Relaxed structures from a DFT study of an adlayer of RuCp on Ru/Si-terminated CsCl-type RuSi(110)

They can include metastable forms and reference structures, such as a clean host or a free molecule. Learned potentials proposed many of the starting structures, and made any amorphous part.

A slab (C20H20Ru36Si32), relaxed in rev-vdW-DF2 with the first 32 atoms held:
108
Lattice="10.1525 0 0 -3.3842 9.5719 0 0 0 25" pbc="T T F"
Ru 0.846 1.196 6
Si 3.384 1.196 6
Ru 5.922 1.196 6
Si 8.46 1.196 6
Si 0 3.59 6
Ru 2.538 3.59 6
Si 5.076 3.59 6
Ru 7.614 3.59 6
Ru -0.846 5.982 6
Si 1.692 5.982 6
Ru 4.23 5.982 6
Si 6.768 5.982 6
Si -1.692 8.375 6
Ru 0.846 8.375 6
Si 3.384 8.375 6
Ru 5.922 8.375 6
Si 0 0 8.072
Ru 2.538 0 8.072
Si 5.076 0 8.072
Ru 7.614 0 8.072
Ru -0.846 2.393 8.072
Si 1.692 2.393 8.072
Ru 4.23 2.393 8.072
Si 6.768 2.393 8.072
Si -1.692 4.786 8.072
Ru 0.846 4.786 8.072
Si 3.384 4.786 8.072
Ru 5.922 4.786 8.072
Ru -2.538 7.179 8.072
Si 0 7.179 8.072
Ru 2.538 7.179 8.072
Si 5.076 7.179 8.072
Ru 4.22 5.954 10.044
Ru 0.85 1.187 10.099
Ru 5.919 1.165 10.089
Ru 2.501 3.594 10.105
Ru 7.572 3.563 10.078
Ru -0.861 5.985 10.071
Si 6.787 5.992 10.143
Ru 5.965 8.343 10.115
Ru 0.839 8.383 10.083
Si 3.404 1.222 10.161
Si 8.46 1.189 10.204
Si -0.024 3.614 10.197
Si 5.075 3.569 10.176
Si 1.671 6 10.18
Si -1.67 8.38 10.174
Si 3.411 8.373 10.162
Ru -0.859 2.431 12.119
Ru 4.229 2.414 12.116
Si 3.405 4.808 12.125
Ru 5.964 4.913 12.082
Ru 2.578 7.195 12.09
Ru -0.845 9.543 12.131
Ru 4.247 9.547 12.149
Si 1.698 2.398 12.182
Ru 0.846 4.822 12.152
Ru -2.434 7.13 12.212
Si 6.724 9.54 12.344
Si 1.62 9.551 12.276
Si 6.826 2.651 12.355
Si 8.446 4.758 12.543
Si 0.099 7.278 12.464
Si 5.119 7.318 12.547
Ru 6.181 1.133 14.025
Ru -0.924 6.16 14.324
H 5.067 3.645 14.418
H 1.519 4.324 14.444
Ru 6.423 6.358 14.422
Ru -2.257 8.668 14.376
H 9.482 1.501 14.559
H 3.483 5.808 14.72
H 0.733 8.84 14.855
H 1.953 1.976 14.95
C 5.272 4.516 15.031
C 0.838 4.928 15.041
H 1.839 6.93 15.072
C 0.015 0.902 15.159
C 4.421 5.635 15.238
C 1.495 9.489 15.282
C 1.396 1.15 15.381
C 1.041 6.293 15.431
H 3.338 8.204 15.381
H 3.756 1.855 15.565
C 2.855 9.149 15.595
C 4.668 1.283 15.669
H -0.734 3.45 15.658
C -0.328 4.455 15.722
C 6.433 4.7 15.843
H 7.278 4.024 15.874
H 5.45 8.842 15.864
C 6.428 9.287 15.866
C 6.846 0.742 16.159
C 5.863 1.768 16.242
C 5.016 6.481 16.217
C 1.892 0.135 16.25
C 0.054 6.638 16.392
H 7.857 0.843 16.536
C -0.789 5.505 16.566
C 6.257 5.9 16.601
C -2.564 8.826 16.566
H 2.895 0.071 16.652
H 5.989 2.724 16.727
H 4.566 7.353 16.678
H -0.012 7.579 16.927
H -1.591 5.414 17.287
H -2.499 7.992 17.252
H 6.897 6.277 17.386

A slab (C25H25Ru37Si32), relaxed in rev-vdW-DF2 with the first 32 atoms held:
119
Lattice="10.1525 0 0 -3.3842 9.5719 0 0 0 25" pbc="T T F"
Ru 0.846 1.196 6
Si 3.384 1.196 6
Ru 5.922 1.196 6
Si 8.46 1.196 6
Si 0 3.59 6
Ru 2.538 3.59 6
Si 5.076 3.59 6
Ru 7.614 3.59 6
Ru -0.846 5.982 6
Si 1.692 5.982 6
Ru 4.23 5.982 6
Si 6.768 5.982 6
Si -1.692 8.375 6
Ru 0.846 8.375 6
Si 3.384 8.375 6
Ru 5.922 8.375 6
Si 0 0 8.072
Ru 2.538 0 8.072
Si 5.076 0 8.072
Ru 7.614 0 8.072
Ru -0.846 2.393 8.072
Si 1.692 2.393 8.072
Ru 4.23 2.393 8.072
Si 6.768 2.393 8.072
Si -1.692 4.786 8.072
Ru 0.846 4.786 8.072
Si 3.384 4.786 8.072
Ru 5.922 4.786 8.072
Ru -2.538 7.179 8.072
Si 0 7.179 8.072
Ru 2.538 7.179 8.072
Si 5.076 7.179 8.072
Ru 0.855 1.2 10.105
Ru 5.914 1.151 10.065
Ru 2.546 3.616 10.1
Ru 7.615 3.604 10.08
Ru -0.868 5.994 10.086
Si 1.71 6.019 10.129
Ru 4.255 5.993 10.111
Si -1.687 8.364 10.147
Ru 0.811 8.381 10.071
Si 3.374 1.222 10.192
Si 8.438 1.26 10.202
Si 0.032 3.585 10.176
Si 6.758 5.955 10.156
Si 3.399 8.39 10.161
Ru 5.966 8.37 10.165
Si 5.111 3.516 10.253
Si 4.924 0.007 12.14
Ru -0.791 2.425 12.134
Si -1.502 4.753 12.121
Ru 5.959 4.836 12.145
Ru 0.916 4.893 12.136
Ru 2.505 7.245 12.071
Ru -0.932 9.427 12.137
Ru 7.589 0.122 12.207
Ru 4.181 2.362 12.169
Si 3.515 4.818 12.195
Si 4.967 7.332 12.237
Si 10.063 0.034 12.283
Si -0.029 7.128 12.267
Ru 7.629 7.096 12.255
Si 1.723 2.194 12.401
Si 7.017 2.825 13.143
Ru 2.156 3.901 13.994
Ru 6.094 0.754 14.075
Ru 7.677 4.944 14.217
Ru 5.931 6.549 14.276
H 3.24 6.649 14.357
Ru -2.676 8.592 14.357
H 4.531 4.02 14.479
H -0.343 1.747 14.601
H 0.109 9.082 14.561
C 3.978 6.128 14.975
H 3.753 2.165 15.123
C 0.926 9.55 15.108
C 0.054 0.939 15.213
C 3.918 4.642 15.161
H 0.374 6.382 15.245
H 2.194 1.443 15.332
H 0.084 3.735 15.303
C 4.42 1.366 15.433
H 5.012 9.289 15.531
C 1.4 0.773 15.611
H 2.228 7.804 15.63
C 2.05 8.871 15.671
C 6.065 9.424 15.738
C 0.932 4.256 15.77
C 0.834 5.701 15.96
H 8.092 2.015 16.054
H 6.534 4.224 16.056
C 5.609 1.542 16.179
C 7.63 4.21 16.238
C 4.502 6.684 16.176
C 6.232 0.271 16.332
C -1.887 9.152 16.387
H 4.422 7.724 16.47
C 6.951 8.597 16.506
H 5.987 2.459 16.602
C 8.203 2.92 16.635
C 4.282 4.44 16.562
H -0.979 8.732 16.817
H 7.115 0.098 16.939
C 1.479 3.74 17.016
H 4.324 3.477 17.059
C 4.682 5.627 17.129
H 6.679 7.719 17.079
H 1.639 2.689 17.247
C 1.361 6.016 17.2
C 8.054 5.138 17.298
H 7.799 6.191 17.349
H 1.434 7.011 17.64
C 8.873 3.064 17.82
C 1.749 4.804 17.854
H 5.081 5.745 18.137
C -1.381 4.444 18.237
H -0.74 2.282 18.353
H 2.188 4.738 18.849
H -0.944 4.859 19.144

A slab (C25H25Ru37Si32), relaxed in rev-vdW-DF2 with the first 32 atoms held:
119
Lattice="10.1525 0 0 -3.3842 9.5719 0 0 0 25" pbc="T T F"
Ru 0.846 1.196 6
Si 3.384 1.196 6
Ru 5.922 1.196 6
Si 8.46 1.196 6
Si 0 3.59 6
Ru 2.538 3.59 6
Si 5.076 3.59 6
Ru 7.614 3.59 6
Ru -0.846 5.982 6
Si 1.692 5.982 6
Ru 4.23 5.982 6
Si 6.768 5.982 6
Si -1.692 8.375 6
Ru 0.846 8.375 6
Si 3.384 8.375 6
Ru 5.922 8.375 6
Si 0 0 8.072
Ru 2.538 0 8.072
Si 5.076 0 8.072
Ru 7.614 0 8.072
Ru -0.846 2.393 8.072
Si 1.692 2.393 8.072
Ru 4.23 2.393 8.072
Si 6.768 2.393 8.072
Si -1.692 4.786 8.072
Ru 0.846 4.786 8.072
Si 3.384 4.786 8.072
Ru 5.922 4.786 8.072
Ru -2.538 7.179 8.072
Si 0 7.179 8.072
Ru 2.538 7.179 8.072
Si 5.076 7.179 8.072
Ru 5.89 1.186 10.043
Ru 0.845 1.227 10.096
Ru 7.594 3.548 10.063
Ru 2.542 3.632 10.096
Ru -0.841 5.998 10.05
Si 1.703 6.007 10.099
Ru 4.299 5.99 10.126
Ru 0.828 8.393 10.073
Si 3.356 1.175 10.163
Si 8.453 1.189 10.174
Si -0.014 3.618 10.205
Si 5.083 3.561 10.189
Si 6.806 5.925 10.194
Si -1.7 8.369 10.155
Si 3.385 8.404 10.171
Ru 5.966 8.374 10.203
Ru 7.553 0.088 12.122
Ru 4.23 2.301 12.098
Ru 0.851 4.84 12.128
Ru 2.5 7.17 12.057
Ru -0.919 9.448 12.13
Ru -0.795 2.449 12.159
Si 3.469 4.826 12.2
Ru 6.005 4.788 12.193
Ru -2.457 7.053 12.221
Si -0.015 7.111 12.233
Si 1.682 2.267 12.347
Si 6.942 2.584 12.33
Si 4.963 7.314 12.334
Si 1.592 9.441 12.258
Si 10.077 0.049 12.439
Si -1.587 4.78 12.795
Ru 2.555 3.662 13.942
Ru 5.563 1.467 14.016
Ru 6.062 6.41 14.235
Ru 0.082 3.971 14.427
Ru -2.53 8.353 14.425
H 4.223 8.882 14.53
H 2.757 1.058 14.92
H 3.412 6.586 14.876
C 6.971 0.058 15
H 0.121 1.547 14.997
H 8.265 1.887 15.004
H 4.756 4.317 15.231
H -0.517 6.62 15.192
C 7.349 1.395 15.323
C 2.014 0.452 15.437
H 1.69 8.496 15.382
C 0.611 0.698 15.477
C 4.273 6.477 15.544
C 2.252 9.422 15.488
H 7.747 4.803 15.738
C -0.329 5.661 15.669
C 4.992 5.254 15.764
C -1.346 4.682 15.964
C 6.286 1.998 16.055
C 0.934 5.135 16.101
H 1.889 5.655 16.074
C -1.141 8.791 16.116
C 5.219 1.047 16.162
H -0.179 8.317 16.273
C 6.75 9.245 16.25
H 6.29 3.013 16.43
C -0.706 3.544 16.541
H 5.701 9.194 16.506
C 0.692 3.812 16.607
C -2.395 8.313 16.635
H 4.274 1.189 16.681
C 4.38 7.247 16.799
H 8.967 2.638 16.899
H 1.444 3.13 17.001
H 3.923 8.221 16.961
C 5.417 5.192 17.234
H -2.541 7.412 17.227
H 4.388 3.277 17.398
H 6.493 4.974 17.358
C 5.066 6.565 17.737
C 4.642 4.112 18.081
H 2.549 5.055 18.201
C 3.36 4.567 18.731
H 5.278 6.897 18.753
H 6.428 3.145 19.147
C 5.425 3.56 19.242
C 3.396 4.267 20.048
C 4.682 3.646 20.368
H 2.604 4.461 20.771
H 4.979 3.309 21.361

A slab (C25H25Ru37Si32), relaxed in rev-vdW-DF2 with the first 32 atoms held:
119
Lattice="10.1525 0 0 -3.3842 9.5719 0 0 0 25" pbc="T T F"
Ru 0.846 1.196 6
Si 3.384 1.196 6
Ru 5.922 1.196 6
Si 8.46 1.196 6
Si 0 3.59 6
Ru 2.538 3.59 6
Si 5.076 3.59 6
Ru 7.614 3.59 6
Ru -0.846 5.982 6
Si 1.692 5.982 6
Ru 4.23 5.982 6
Si 6.768 5.982 6
Si -1.692 8.375 6
Ru 0.846 8.375 6
Si 3.384 8.375 6
Ru 5.922 8.375 6
Si 0 0 8.072
Ru 2.538 0 8.072
Si 5.076 0 8.072
Ru 7.614 0 8.072
Ru -0.846 2.393 8.072
Si 1.692 2.393 8.072
Ru 4.23 2.393 8.072
Si 6.768 2.393 8.072
Si -1.692 4.786 8.072
Ru 0.846 4.786 8.072
Si 3.384 4.786 8.072
Ru 5.922 4.786 8.072
Ru -2.538 7.179 8.072
Si 0 7.179 8.072
Ru 2.538 7.179 8.072
Si 5.076 7.179 8.072
Ru 5.918 1.148 10.059
Ru 0.828 1.207 10.103
Ru 2.531 3.585 10.112
Ru 7.615 3.607 10.088
Ru -0.863 5.989 10.085
Si 1.725 6.013 10.126
Ru 4.259 5.964 10.111
Si -1.714 8.336 10.131
Ru 0.827 8.363 10.064
Ru 5.918 8.385 10.141
Si 3.385 1.205 10.168
Si 8.432 1.269 10.214
Si 5.112 3.524 10.239
Si 0.004 3.595 10.19
Si 6.756 5.965 10.226
Si 3.405 8.388 10.171
Si 4.992 0.012 12.128
Ru 0.915 4.912 12.118
Ru 2.536 7.241 12.078
Ru -0.896 9.464 12.055
Si 10.132 0.015 12.175
Ru 7.614 0.137 12.226
Si 1.752 2.255 12.248
Ru 4.205 2.346 12.153
Ru -0.8 2.434 12.166
Si -1.515 4.784 12.172
Si 3.494 4.804 12.23
Ru 5.921 4.765 12.198
Si -0.03 7.147 12.211
Ru 7.596 7.106 12.219
Si 5.008 7.399 12.326
Si 6.972 2.743 13.154
Ru 2.055 3.813 13.984
Ru 6.093 0.622 14.158
Ru 7.595 4.857 14.245
Ru 5.74 6.389 14.332
Ru 6.38 8.726 14.322
H 3.067 6.475 14.36
H 0.13 8.87 14.388
H 2.025 0.78 14.518
H 4.45 3.871 14.586
H 3.564 1.944 15.049
C 3.816 5.962 14.976
C 0.863 9.366 15.02
H -0.179 3.813 15.076
C 1.276 0.341 15.164
H -0.266 1.957 15.202
C 3.744 4.476 15.194
H 0.264 6.408 15.159
C 4.278 1.185 15.362
C 0.061 0.977 15.517
C 0.675 4.247 15.619
H 2.169 7.655 15.632
H -1.302 7.861 15.706
C 1.951 8.714 15.663
C -2.089 8.607 15.767
C 0.646 5.681 15.874
H 7.85 1.964 16.059
H 6.319 4.159 16.055
C 5.399 1.389 16.208
C 4.369 6.538 16.163
C 7.406 4.142 16.265
C 6.046 0.134 16.39
C 9.495 0.092 16.381
H 4.316 7.596 16.405
C 4.047 4.315 16.629
C 6.879 8.488 16.554
H 5.712 2.315 16.666
C 7.964 2.853 16.668
C 1.173 3.642 16.843
H 8.581 0.327 16.902
H 1.29 2.576 17.02
H 3.502 9.525 17.049
C 1.151 5.913 17.141
H 4.047 3.363 17.152
C 4.477 5.498 17.161
H 6.601 7.644 17.175
C 7.83 5.071 17.32
H 7.581 6.123 17.373
H 1.259 6.882 17.628
C 1.475 4.655 17.737
C 8.636 2.994 17.851
H 4.863 5.636 18.172
C 8.545 4.378 18.261
H 9.183 2.22 18.388
H 1.892 4.521 18.734
H -1.17 4.794 19.168

A slab (C25H25Ru37Si32, net moment 0.4 μB), relaxed in rev-vdW-DF2 with the first 32 atoms held:
119
Lattice="10.1525 0 0 -3.3842 9.5719 0 0 0 25" pbc="T T F"
Ru 0.846 1.196 6
Si 3.384 1.196 6
Ru 5.922 1.196 6
Si 8.46 1.196 6
Si 0 3.59 6
Ru 2.538 3.59 6
Si 5.076 3.59 6
Ru 7.614 3.59 6
Ru -0.846 5.982 6
Si 1.692 5.982 6
Ru 4.23 5.982 6
Si 6.768 5.982 6
Si -1.692 8.375 6
Ru 0.846 8.375 6
Si 3.384 8.375 6
Ru 5.922 8.375 6
Si 0 0 8.072
Ru 2.538 0 8.072
Si 5.076 0 8.072
Ru 7.614 0 8.072
Ru -0.846 2.393 8.072
Si 1.692 2.393 8.072
Ru 4.23 2.393 8.072
Si 6.768 2.393 8.072
Si -1.692 4.786 8.072
Ru 0.846 4.786 8.072
Si 3.384 4.786 8.072
Ru 5.922 4.786 8.072
Ru -2.538 7.179 8.072
Si 0 7.179 8.072
Ru 2.538 7.179 8.072
Si 5.076 7.179 8.072
Ru 0.823 1.204 10.053
Si 3.353 1.213 10.143
Ru 5.918 1.157 10.098
Ru 2.521 3.593 10.076
Ru 7.62 3.622 10.062
Ru -0.866 6.014 10.104
Ru 4.235 5.962 10.104
Si -1.712 8.369 10.125
Ru 0.862 8.353 10.103
Ru 5.948 8.361 10.088
Si 8.453 1.242 10.18
Si 5.071 3.529 10.177
Si 0.004 3.579 10.183
Si 1.705 5.986 10.151
Si 6.749 5.988 10.201
Si 3.403 8.343 10.21
Ru -0.922 9.554 12.042
Ru -0.819 2.404 12.132
Ru 4.183 2.367 12.108
Ru 5.917 4.739 12.145
Ru 0.865 4.851 12.086
Ru 4.298 9.546 12.127
Si 4.982 -0.001 12.188
Si -1.618 4.852 12.229
Ru 2.558 7.147 12.175
Ru 7.565 7.124 12.223
Si -0.069 7.193 12.206
Si 6.732 9.556 12.225
Si 3.406 4.772 12.346
Si 1.712 2.48 12.382
Si 4.991 7.035 12.419
Si 6.503 1.966 12.858
Ru 7.701 3.581 13.989
Ru 5.912 8.377 14.236
Ru 2.837 9.194 14.236
H 3.288 0.035 14.304
Ru 6.46 5.811 14.346
Ru 2.411 3.885 14.448
H 1.1 0.947 14.47
H -0.215 2.689 14.485
H -0.132 5.375 14.535
H 4.728 3.741 14.598
H 3.992 6.406 15.044
C 0.764 9.441 14.957
C 0.501 0.282 15.081
C 0.456 3.275 15.116
C 0.521 4.713 15.096
H 0.827 7.23 15.136
H 4.834 1.942 15.252
H -1.499 8.096 15.323
H 8.728 1.395 15.441
C 1.248 8.187 15.417
C 4.976 0.898 15.481
C 4.467 4.253 15.546
C 9.349 0.525 15.611
C -2.445 8.575 15.552
C 4.517 5.714 15.705
H 6.736 2.763 16.078
C 7.52 4.892 16.076
C 1.472 5.092 16.088
C 1.317 2.789 16.157
C 5.962 0.29 16.32
C 7.558 3.435 16.319
H 6.525 5.319 16.342
C 2.363 8.442 16.273
H 1.76 6.086 16.387
C 6.698 8.064 16.418
C 5.624 8.986 16.444
H 1.464 1.766 16.482
C 4.704 3.697 16.837
C 1.907 3.914 16.75
H 2.948 7.688 16.788
H 6.709 0.815 16.909
C -1.608 5.443 16.946
H -1.318 6.49 17.007
H 6.767 7.161 17.011
H 4.767 2.645 17.094
C 4.622 5.949 17.123
H 4.74 8.895 17.061
C 8.5 3.193 17.33
H 2.586 3.9 17.59
H 4.611 6.913 17.622
C -1.076 4.423 17.721
H 8.718 2.225 17.78
C 4.789 4.734 17.782
H -0.313 4.545 18.489
H 4.958 4.602 18.85
